Relaxed structures from a DFT study of Zn on B's site at the coherent twin boundary on (111) in BN (F-43m)

They can include metastable forms and reference structures, such as a clean host or a free molecule. Learned potentials proposed many of the starting structures, and made any amorphous part.

A guest at one site (B191N192Zn, charge -1), relaxed in r2SCAN:
384
Lattice="7.6573 -4.4209 0 0 8.8419 0 0 0 33.382" pbc="T T T"
N 2.552 -0.232 1.447
N 1.076 2.326 1.447
N 4.029 2.326 1.447
N 6.339 -2.198 1.53
N 0.01 0.006 1.526
N 5.095 0.006 1.526
N 7.626 0.03 1.53
N 6.423 2.223 1.53
N 2.552 4.409 1.526
N 5.137 4.451 1.53
N 1.266 6.589 1.53
N 3.839 6.589 1.53
B 5.105 -2.947 2.048
B 7.625 -2.917 2.034
B 3.818 -0.78 2.034
B 6.362 -0.726 2.049
B 5.137 1.504 2.034
B 1.233 3.696 2.034
B 3.872 3.696 2.034
B 6.401 3.695 2.049
B 0 5.894 2.048
B 2.552 5.872 2.049
B 1.287 8.062 2.034
Zn 2.552 1.473 2.068
N 5.105 -2.947 3.629
N 1.282 -0.74 3.629
N 3.823 -0.74 3.629
N 6.375 -0.733 3.626
N 0 1.48 3.629
N 5.105 1.48 3.629
N 1.271 3.68 3.629
N 3.834 3.68 3.629
N 6.388 3.688 3.626
N 0 5.894 3.629
N 2.552 5.887 3.626
N 2.552 1.473 3.884
B 6.386 -3.681 4.142
B 5.099 -1.472 4.142
B 7.656 -1.473 4.142
B 6.377 0.74 4.142
B 5.106 2.948 4.142
B 1.275 5.152 4.142
B 3.83 5.152 4.142
B 0.005 7.37 4.142
B 2.552 7.367 4.142
B 1.281 0.74 4.195
B 3.824 0.74 4.195
B 2.552 2.941 4.195
N 5.107 -1.475 5.724
N 7.656 -1.473 5.724
N 6.383 0.736 5.724
N 5.106 2.948 5.724
N 7.656 2.946 5.724
N 1.276 5.159 5.724
N 3.829 5.159 5.724
N 6.38 5.157 5.724
N 2.552 7.367 5.724
N 1.255 0.724 5.766
N 3.85 0.724 5.766
N 2.552 2.972 5.766
B 3.83 -2.21 6.234
B 6.381 -2.212 6.234
B 6.381 2.209 6.234
B 0.001 4.421 6.234
B 5.104 4.421 6.234
B 1.275 6.632 6.234
B 2.552 -0.004 6.252
B 5.112 -0.004 6.253
B 1.273 2.212 6.252
B 3.832 2.212 6.252
B 2.552 4.429 6.253
B 7.65 4.417 6.253
N 3.829 -2.21 7.812
N 6.382 -2.212 7.812
N 2.552 -0.003 7.822
N 5.112 -0.004 7.823
N 1.274 2.212 7.822
N 3.831 2.212 7.822
N 6.381 2.209 7.812
N 0.001 4.421 7.812
N 2.552 4.429 7.823
N 5.104 4.421 7.812
N 7.65 4.417 7.823
N 1.276 6.632 7.812
B 5.105 -2.947 8.328
B 7.655 -2.949 8.334
B 3.831 -0.738 8.334
B 6.384 -0.739 8.333
B 2.552 1.473 8.334
B 5.107 1.472 8.334
B 1.276 3.687 8.334
B 3.829 3.687 8.334
B 6.378 3.682 8.333
B 0 5.894 8.328
B 2.552 5.898 8.333
B 1.274 8.104 8.334
N 5.105 -2.947 9.915
N 7.656 -2.948 9.918
N 3.83 -0.738 9.918
N 6.383 -0.738 9.918
N 2.552 1.473 9.918
N 5.106 1.473 9.918
N 1.276 3.685 9.918
N 3.829 3.685 9.918
N 6.379 3.683 9.918
N 0 5.894 9.915
N 2.552 5.897 9.918
N 1.275 8.104 9.918
B 3.829 -2.21 10.433
B 6.381 -2.211 10.433
B 2.552 -0.001 10.433
B 5.106 -0.001 10.433
B 1.276 2.211 10.433
B 3.829 2.211 10.433
B 6.381 2.21 10.433
B 0 4.421 10.433
B 2.552 4.422 10.433
B 5.104 4.421 10.433
B 7.656 4.42 10.433
B 1.276 6.631 10.433
N 3.829 -2.211 12.001
N 6.381 -2.211 12.001
N 0 0 12.001
N 2.552 0 12.001
N 5.105 0 12.001
N 1.276 2.21 12.001
N 3.829 2.21 12.001
N 6.381 2.21 12.001
N 0 4.421 12.001
N 2.552 4.421 12.001
N 5.105 4.421 12.001
N 1.276 6.631 12.001
B 6.381 -3.684 12.516
B 2.552 -1.474 12.516
B 5.105 -1.474 12.516
B 1.276 0.737 12.515
B 3.829 0.737 12.515
B 6.381 0.737 12.516
B 0 2.947 12.516
B 2.552 2.947 12.515
B 5.105 2.947 12.516
B 1.276 5.158 12.516
B 3.829 5.158 12.516
B 0 7.368 12.516
N 6.381 -3.684 14.083
N 2.552 -1.474 14.083
N 5.105 -1.474 14.083
N 1.276 0.737 14.082
N 3.829 0.737 14.082
N 6.381 0.737 14.083
N 0 2.947 14.083
N 2.552 2.947 14.082
N 5.105 2.947 14.083
N 1.276 5.158 14.083
N 3.829 5.158 14.083
N 0 7.368 14.083
B 5.105 -2.947 14.599
B 1.276 -0.737 14.599
B 3.829 -0.737 14.599
B 6.381 -0.737 14.599
B 0 1.473 14.599
B 2.552 1.473 14.599
B 5.105 1.473 14.599
B 1.276 3.684 14.599
B 3.829 3.684 14.599
B 6.381 3.684 14.599
B 0 5.894 14.599
B 2.552 5.894 14.599
N 5.105 -2.947 16.164
N 1.276 -0.737 16.164
N 3.829 -0.737 16.164
N 6.381 -0.737 16.164
N 0 1.473 16.164
N 2.552 1.473 16.163
N 5.105 1.473 16.164
N 1.276 3.684 16.164
N 3.829 3.684 16.164
N 6.381 3.684 16.164
N 0 5.894 16.164
N 2.552 5.894 16.164
B 3.829 -2.211 16.682
B 6.381 -2.211 16.682
B 0 0 16.682
B 2.552 0 16.682
B 5.105 0 16.682
B 1.276 2.21 16.682
B 3.829 2.21 16.682
B 6.381 2.21 16.682
B 0 4.421 16.682
B 2.552 4.421 16.682
B 5.105 4.421 16.682
B 1.276 6.631 16.682
N 3.829 -2.211 18.244
N 6.381 -2.211 18.244
N 0 0 18.244
N 2.552 0 18.244
N 5.105 0 18.244
N 1.276 2.21 18.244
N 3.829 2.21 18.244
N 6.381 2.21 18.244
N 0 4.421 18.244
N 2.552 4.421 18.244
N 5.105 4.421 18.244
N 1.276 6.631 18.244
B 6.381 -3.684 18.764
B 2.552 -1.474 18.764
B 5.105 -1.474 18.764
B 1.276 0.737 18.764
B 3.829 0.737 18.764
B 6.381 0.737 18.764
B 0 2.947 18.764
B 2.552 2.947 18.764
B 5.105 2.947 18.764
B 1.276 5.158 18.764
B 3.829 5.158 18.764
B 0 7.368 18.764
N 6.381 -3.684 20.324
N 2.552 -1.474 20.324
N 5.105 -1.474 20.324
N 1.276 0.737 20.324
N 3.829 0.737 20.324
N 6.381 0.737 20.324
N 0 2.947 20.324
N 2.552 2.947 20.324
N 5.105 2.947 20.324
N 1.276 5.158 20.324
N 3.829 5.158 20.324
N 0 7.368 20.324
B 5.105 -2.948 20.845
B 1.276 -0.737 20.845
B 3.829 -0.737 20.845
B 6.381 -0.737 20.845
B 0 1.473 20.845
B 2.552 1.473 20.845
B 5.105 1.473 20.845
B 1.276 3.684 20.845
B 3.829 3.684 20.845
B 6.381 3.684 20.845
B 0 5.894 20.845
B 2.552 5.894 20.845
N 5.105 -2.948 22.403
N 1.276 -0.737 22.403
N 3.829 -0.737 22.403
N 6.381 -0.737 22.403
N 0 1.473 22.403
N 2.552 1.473 22.403
N 5.105 1.473 22.403
N 1.276 3.684 22.403
N 3.829 3.684 22.403
N 6.381 3.684 22.403
N 0 5.894 22.403
N 2.552 5.894 22.403
B 3.829 -2.211 22.926
B 6.381 -2.211 22.926
B 0 0 22.926
B 2.552 0 22.926
B 5.105 0 22.926
B 1.276 2.21 22.926
B 3.829 2.21 22.926
B 6.381 2.21 22.926
B 0 4.421 22.926
B 2.552 4.421 22.926
B 5.105 4.421 22.926
B 1.276 6.631 22.926
N 3.829 -2.211 24.482
N 6.381 -2.211 24.482
N 0 0 24.482
N 2.552 0 24.481
N 5.105 0 24.482
N 1.276 2.21 24.481
N 3.829 2.21 24.481
N 6.381 2.21 24.482
N 0 4.421 24.482
N 2.552 4.421 24.481
N 5.105 4.421 24.482
N 1.276 6.631 24.482
B 6.381 -3.684 25.011
B 2.552 -1.474 25.011
B 5.105 -1.474 25.011
B 1.276 0.737 25.011
B 3.828 0.737 25.011
B 6.381 0.737 25.011
B 0 2.947 25.011
B 2.552 2.947 25.011
B 5.105 2.947 25.011
B 1.276 5.158 25.011
B 3.829 5.158 25.011
B 0 7.368 25.011
N 6.381 -3.684 26.577
N 2.552 -1.474 26.577
N 5.105 -1.474 26.577
N 1.277 0.737 26.577
N 3.828 0.737 26.577
N 6.381 0.737 26.577
N 0 2.947 26.577
N 2.552 2.947 26.577
N 5.105 2.947 26.577
N 1.276 5.157 26.577
N 3.829 5.157 26.577
N 0 7.368 26.577
B 3.829 -2.211 27.107
B 6.381 -2.211 27.107
B 0.001 0 27.106
B 2.552 0 27.107
B 5.104 0 27.106
B 1.277 2.21 27.107
B 3.828 2.21 27.107
B 6.381 2.21 27.107
B 0 4.421 27.107
B 2.552 4.42 27.106
B 5.105 4.421 27.107
B 1.276 6.631 27.107
N 6.381 -2.21 28.657
N 0.002 0.001 28.655
N 2.552 0 28.658
N 5.103 0.001 28.655
N 1.277 2.21 28.658
N 3.828 2.21 28.658
N 6.382 2.211 28.657
N -0.001 4.421 28.657
N 2.552 4.419 28.655
N 5.106 4.421 28.657
N 1.276 6.631 28.657
N 3.829 6.631 28.657
B 5.105 -2.947 29.186
B 1.277 -0.737 29.186
B 3.828 -0.737 29.186
B 6.377 -0.735 29.183
B 0.001 1.474 29.186
B 2.552 1.473 29.19
B 5.104 1.474 29.186
B 1.276 3.683 29.186
B 3.829 3.683 29.186
B 6.385 3.686 29.183
B 0 5.894 29.186
B 2.552 5.89 29.183
N 5.105 -2.947 30.738
N 1.278 -0.738 30.735
N 3.827 -0.738 30.735
N 6.373 -0.732 30.729
N 0 1.475 30.735
N 2.552 1.473 30.742
N 5.105 1.475 30.735
N 1.274 3.683 30.735
N 3.831 3.683 30.735
N 6.389 3.689 30.729
N 0 5.894 30.738
N 2.552 5.885 30.729
B 6.385 -3.681 31.265
B 5.1 -1.472 31.265
B 7.644 -1.466 31.255
B 1.277 0.737 31.274
B 3.828 0.737 31.274
B 6.377 0.74 31.265
B 2.552 2.946 31.274
B 5.118 2.955 31.255
B 1.275 5.152 31.265
B 3.83 5.152 31.265
B 0.005 7.37 31.265
B 2.552 7.353 31.255
N 6.386 -3.677 32.819
N 5.096 -1.473 32.819
N 7.629 -1.457 32.786
N 1.274 0.735 32.824
N 3.831 0.735 32.824
N 6.376 0.744 32.819
N 2.552 2.95 32.824
N 5.133 2.964 32.786
N 1.272 5.15 32.819
N 3.833 5.15 32.819
N 2.552 7.335 32.786
N 0.009 7.368 32.819
B 6.368 -2.201 33.344
B 2.552 -0.047 33.341
B 7.643 0.006 33.344
B 1.236 2.234 33.341
B 3.869 2.234 33.341
B 6.394 2.22 33.344
B 5.119 4.427 33.344
B 1.278 6.616 33.344
B 3.827 6.616 33.344
B 0.008 0.004 33.352
B 5.097 0.004 33.352
B 2.552 4.412 33.352

A guest at one site (B191N192Zn, charge -1), relaxed in r2SCAN:
384
Lattice="7.6573 -4.4209 0 0 8.8419 0 0 0 33.382" pbc="T T T"
N 3.822 -2.206 1.541
N 6.376 -2.213 1.545
N 2.552 0.007 1.545
N 5.105 0 1.545
N 1.282 2.207 1.545
N 3.836 2.215 1.541
N 6.387 2.208 1.545
N 0 4.414 1.541
N 2.553 4.421 1.545
N 5.105 4.428 1.545
N 1.271 6.629 1.545
N 0 0 1.8
B 5.104 -2.946 2.057
B 1.271 -0.734 2.111
B 3.824 -0.733 2.058
B 6.38 -0.742 2.058
B 0 1.468 2.111
B 2.554 1.475 2.057
B 5.111 1.476 2.058
B 1.277 3.679 2.058
B 3.833 3.688 2.058
B 6.386 3.687 2.111
B 0 5.894 2.057
B 2.547 5.897 2.058
N 5.104 -2.946 3.64
N 3.83 -0.737 3.639
N 6.381 -0.735 3.639
N 2.554 1.475 3.64
N 5.103 1.473 3.639
N 1.276 3.686 3.639
N 3.827 3.684 3.639
N 0 5.894 3.64
N 2.554 5.894 3.639
N 1.298 -0.749 3.682
N 0 1.499 3.682
N 6.36 3.672 3.682
B 3.829 0.736 4.15
B 1.277 5.159 4.15
B 3.829 5.157 4.15
B 6.378 -3.682 4.168
B 2.56 -1.477 4.168
B 5.106 -1.473 4.15
B 1.28 0.739 4.168
B 6.38 0.738 4.15
B 2.552 2.948 4.15
B 5.098 2.944 4.168
B 0 2.956 4.168
B 0 7.365 4.168
N 6.379 -3.682 5.738
N 2.56 -1.477 5.739
N 5.106 -1.473 5.729
N 1.279 0.739 5.738
N 3.828 0.736 5.729
N 6.381 0.738 5.729
N 2.552 2.948 5.729
N 5.098 2.944 5.739
N 0 2.956 5.739
N 1.277 5.159 5.729
N 3.829 5.157 5.729
N 0 7.366 5.738
B 3.832 -2.212 6.245
B 6.381 -2.207 6.245
B 0 0 6.246
B 2.555 -0.001 6.245
B 5.105 0 6.24
B 1.277 2.214 6.245
B 3.826 2.209 6.245
B 6.379 2.21 6.245
B 0 4.425 6.245
B 2.553 4.421 6.24
B 5.103 4.42 6.245
B 1.279 6.63 6.245
N 3.831 -2.211 7.816
N 6.381 -2.209 7.816
N 0 0 7.816
N 2.554 0 7.816
N 5.105 0 7.813
N 1.277 2.212 7.816
N 3.827 2.21 7.816
N 6.38 2.21 7.816
N 0 4.424 7.816
N 2.553 4.421 7.813
N 5.104 4.421 7.816
N 1.277 6.631 7.816
B 5.105 -2.947 8.334
B 1.277 -0.737 8.333
B 3.83 -0.737 8.332
B 6.381 -0.735 8.332
B 0 1.475 8.333
B 2.552 1.474 8.334
B 5.104 1.474 8.332
B 1.276 3.686 8.332
B 3.828 3.684 8.332
B 6.381 3.684 8.333
B 0 5.895 8.334
B 2.554 5.894 8.332
N 5.105 -2.947 9.916
N 1.277 -0.736 9.915
N 3.829 -0.737 9.915
N 6.381 -0.736 9.915
N 0 1.474 9.915
N 2.552 1.474 9.916
N 5.105 1.474 9.915
N 1.276 3.685 9.915
N 3.828 3.684 9.915
N 6.381 3.684 9.915
N 0 5.895 9.916
N 2.553 5.895 9.915
B 3.829 -2.21 10.432
B 6.381 -2.21 10.432
B 0 0 10.432
B 2.553 0 10.432
B 5.105 0 10.432
B 1.276 2.211 10.432
B 3.829 2.211 10.432
B 6.381 2.211 10.432
B 0 4.422 10.432
B 2.553 4.421 10.432
B 5.105 4.421 10.432
B 1.277 6.632 10.432
N 3.829 -2.21 11.998
N 6.381 -2.21 11.998
N 0 0 11.998
N 2.553 0 11.998
N 5.105 0 11.998
N 1.276 2.211 11.998
N 3.829 2.211 11.998
N 6.381 2.211 11.998
N 0 4.421 11.998
N 2.553 4.421 11.998
N 5.105 4.421 11.998
N 1.277 6.632 11.998
B 6.381 -3.684 12.515
B 2.553 -1.473 12.515
B 5.105 -1.473 12.515
B 1.276 0.737 12.515
B 3.829 0.737 12.515
B 6.381 0.737 12.515
B 0 2.948 12.515
B 2.553 2.948 12.515
B 5.105 2.948 12.515
B 1.276 5.158 12.515
B 3.829 5.158 12.515
B 0 7.369 12.515
N 6.381 -3.684 14.079
N 2.553 -1.473 14.079
N 5.105 -1.473 14.079
N 1.276 0.737 14.079
N 3.829 0.737 14.079
N 6.381 0.737 14.079
N 0 2.948 14.079
N 2.553 2.948 14.079
N 5.105 2.948 14.079
N 1.276 5.158 14.079
N 3.829 5.158 14.079
N 0 7.369 14.079
B 5.105 -2.947 14.597
B 1.276 -0.736 14.597
B 3.829 -0.736 14.597
B 6.381 -0.736 14.597
B 0 1.474 14.597
B 2.553 1.474 14.597
B 5.105 1.474 14.597
B 1.276 3.685 14.597
B 3.829 3.685 14.597
B 6.381 3.685 14.597
B 0 5.895 14.597
B 2.553 5.895 14.597
N 5.105 -2.947 16.16
N 1.276 -0.736 16.16
N 3.829 -0.736 16.16
N 6.381 -0.736 16.16
N 0 1.474 16.16
N 2.553 1.474 16.16
N 5.105 1.474 16.16
N 1.276 3.685 16.16
N 3.829 3.685 16.16
N 6.381 3.685 16.16
N 0 5.895 16.16
N 2.553 5.895 16.16
B 3.829 -2.21 16.68
B 6.381 -2.21 16.68
B 0 0 16.68
B 2.553 0 16.68
B 5.105 0 16.68
B 1.276 2.211 16.68
B 3.829 2.211 16.68
B 6.381 2.211 16.68
B 0 4.421 16.68
B 2.553 4.421 16.68
B 5.105 4.421 16.68
B 1.276 6.632 16.68
N 3.829 -2.21 18.24
N 6.381 -2.21 18.24
N 0 0 18.24
N 2.553 0 18.24
N 5.105 0 18.24
N 1.276 2.211 18.24
N 3.829 2.211 18.24
N 6.381 2.211 18.24
N 0 4.421 18.24
N 2.553 4.421 18.24
N 5.105 4.421 18.24
N 1.276 6.632 18.24
B 6.381 -3.684 18.761
B 2.553 -1.473 18.761
B 5.105 -1.473 18.761
B 1.276 0.737 18.761
B 3.829 0.737 18.761
B 6.381 0.737 18.761
B 0 2.948 18.761
B 2.553 2.948 18.761
B 5.105 2.948 18.761
B 1.276 5.158 18.761
B 3.829 5.158 18.761
B 0 7.369 18.761
N 6.381 -3.684 20.319
N 2.553 -1.473 20.319
N 5.105 -1.473 20.319
N 1.276 0.737 20.319
N 3.829 0.737 20.319
N 6.381 0.737 20.319
N 0 2.948 20.319
N 2.553 2.948 20.319
N 5.105 2.948 20.319
N 1.276 5.158 20.319
N 3.829 5.158 20.319
N 0 7.369 20.319
B 5.105 -2.947 20.842
B 1.276 -0.736 20.842
B 3.829 -0.736 20.842
B 6.381 -0.737 20.842
B 0 1.474 20.842
B 2.553 1.474 20.842
B 5.105 1.474 20.842
B 1.276 3.684 20.842
B 3.829 3.684 20.842
B 6.381 3.684 20.842
B 0 5.895 20.842
B 2.553 5.895 20.842
N 5.105 -2.947 22.398
N 1.276 -0.736 22.398
N 3.829 -0.736 22.398
N 6.381 -0.737 22.398
N 0 1.474 22.398
N 2.553 1.474 22.398
N 5.105 1.474 22.398
N 1.276 3.684 22.398
N 3.829 3.684 22.398
N 6.381 3.684 22.398
N 0 5.895 22.398
N 2.553 5.895 22.398
B 3.829 -2.21 22.923
B 6.381 -2.21 22.923
B 0 0 22.923
B 2.553 0.001 22.923
B 5.105 0 22.923
B 1.277 2.211 22.923
B 3.829 2.211 22.923
B 6.382 2.211 22.923
B 0 4.421 22.923
B 2.553 4.421 22.923
B 5.105 4.421 22.923
B 1.276 6.632 22.923
N 3.829 -2.21 24.476
N 6.381 -2.21 24.476
N 0 0 24.476
N 2.553 0.001 24.476
N 5.105 0 24.476
N 1.277 2.21 24.476
N 3.829 2.211 24.476
N 6.382 2.211 24.476
N 0 4.421 24.476
N 2.553 4.421 24.476
N 5.105 4.422 24.476
N 1.276 6.632 24.476
B 6.382 -3.684 25.008
B 2.552 -1.473 25.006
B 5.105 -1.473 25.007
B 1.276 0.737 25.008
B 3.829 0.737 25.007
B 6.381 0.737 25.007
B 0 2.947 25.006
B 2.553 2.948 25.007
B 5.106 2.948 25.006
B 1.277 5.158 25.007
B 3.829 5.158 25.007
B 0 7.369 25.008
N 6.382 -3.684 26.572
N 2.551 -1.472 26.568
N 5.104 -1.473 26.571
N 1.276 0.737 26.572
N 3.829 0.738 26.571
N 6.381 0.736 26.571
N 0 2.946 26.568
N 2.553 2.948 26.571
N 5.107 2.949 26.568
N 1.276 5.157 26.571
N 3.828 5.159 26.571
N 0 7.369 26.572
B 3.825 -2.208 27.099
B 6.381 -2.211 27.102
B 0 0 27.106
B 2.552 0.001 27.102
B 5.105 0 27.103
B 1.276 2.21 27.102
B 3.833 2.213 27.099
B 6.382 2.211 27.102
B 0 4.417 27.099
B 2.553 4.421 27.103
B 5.106 4.422 27.102
B 1.276 6.632 27.102
N 3.821 -2.205 28.644
N 3.837 2.216 28.644
N 0 4.412 28.644
N 6.379 -2.211 28.651
N 0 0 28.658
N 2.553 0.002 28.651
N 5.105 0 28.653
N 1.278 2.21 28.651
N 6.383 2.21 28.651
N 2.553 4.421 28.653
N 5.105 4.423 28.651
N 1.275 6.63 28.651
B 5.092 -2.939 29.171
B 1.276 -0.736 29.189
B 3.825 -0.733 29.181
B 6.38 -0.742 29.181
B 0 1.473 29.189
B 2.566 1.481 29.171
B 5.11 1.476 29.181
B 1.278 3.679 29.181
B 3.833 3.688 29.181
B 6.382 3.685 29.189
B 0 5.88 29.171
B 2.548 5.897 29.181
N 5.077 -2.93 30.702
N 1.279 -0.738 30.74
N 3.824 -0.729 30.734
N 6.377 -0.744 30.734
N 0 1.477 30.74
N 2.581 1.49 30.702
N 5.114 1.474 30.734
N 1.281 3.676 30.734
N 3.834 3.692 30.734
N 6.379 3.683 30.74
N 0 5.862 30.702
N 2.544 5.895 30.734
B 6.341 -3.66 31.257
B 2.545 -1.469 31.267
B 5.091 -1.467 31.26
B 3.842 0.747 31.26
B 6.383 0.722 31.26
B 1.317 0.761 31.257
B 0 2.939 31.267
B 2.567 2.954 31.26
B 5.113 2.952 31.267
B 1.275 5.142 31.26
B 3.816 5.167 31.26
B 0 7.322 31.257
N 6.181 -3.568 32.745
N 1.477 0.853 32.745
N 0 7.137 32.745
N 2.542 -1.467 32.824
N 5.073 -1.443 32.827
N 3.871 0.749 32.827
N 6.371 0.695 32.827
N 0 2.936 32.824
N 2.584 2.978 32.827
N 5.115 2.954 32.824
N 1.287 5.116 32.827
N 3.787 5.17 32.827
B 3.809 -2.199 33.347
B 6.339 -2.198 33.332
B 2.585 0.031 33.332
B 5.105 0 33.346
B 1.319 2.223 33.332
B 3.848 2.222 33.347
B 6.392 2.168 33.332
B 0 4.399 33.347
B 2.553 4.421 33.346
B 5.073 4.452 33.332
B 1.266 6.589 33.332
Zn 0 0 33.366
